Relaxed point defects in RbPd2Tl9 (P6/mmm)

Each is one defect in a periodic cell, named by the atoms that it adds and removes. Nearby atoms may have rearranged, and its site needn't be the most stable one. Unless it was free, the lattice is the bulk crystal's, which may come from another functional.

One Pd vacancy (Pd7Rb4Tl36), relaxed in r2SCAN:
47
Lattice="-4.7588 8.2425 0 9.5176 0 0 0 0 -17.9094" pbc="T T T"
Tl 0 3.395 -15.756
Tl -1.818 6.545 -15.756
Tl 1.818 6.545 -15.756
Tl 2.993 1.728 -15.706
Tl 6.524 1.728 -15.706
Tl 4.759 4.786 -15.706
Pd 0 5.495 -13.726
Tl -2.374 4.125 -13.47
Tl 2.374 4.125 -13.47
Tl 0 8.236 -13.47
Rb 0 0 -13.423
Pd 4.759 2.747 -13.327
Tl 2.959 1.708 -11.191
Tl 6.559 1.708 -11.191
Tl 0 3.475 -11.246
Tl 4.759 4.826 -11.191
Tl -1.749 6.505 -11.246
Tl 1.749 6.505 -11.246
Rb 0 0 -8.955
Pd 4.759 2.747 -8.955
Tl -2.371 4.126 -8.955
Tl 2.371 4.126 -8.955
Pd 0 5.495 -8.955
Tl 0 8.233 -8.955
Tl 2.959 1.708 -6.718
Tl 6.559 1.708 -6.718
Tl 0 3.475 -6.664
Tl 4.759 4.826 -6.718
Tl -1.749 6.505 -6.664
Tl 1.749 6.505 -6.664
Pd 4.759 2.747 -4.583
Rb 0 0 -4.486
Tl -2.374 4.125 -4.44
Tl 2.374 4.125 -4.44
Tl 0 8.236 -4.44
Pd 0 5.495 -4.183
Tl 2.993 1.728 -2.204
Tl 6.524 1.728 -2.204
Tl 0 3.395 -2.153
Tl 4.759 4.786 -2.204
Tl -1.818 6.545 -2.153
Tl 1.818 6.545 -2.153
Rb 0 0 0
Pd 4.759 2.747 0
Tl -2.273 4.183 0
Tl 2.273 4.183 0
Tl 0 8.119 0
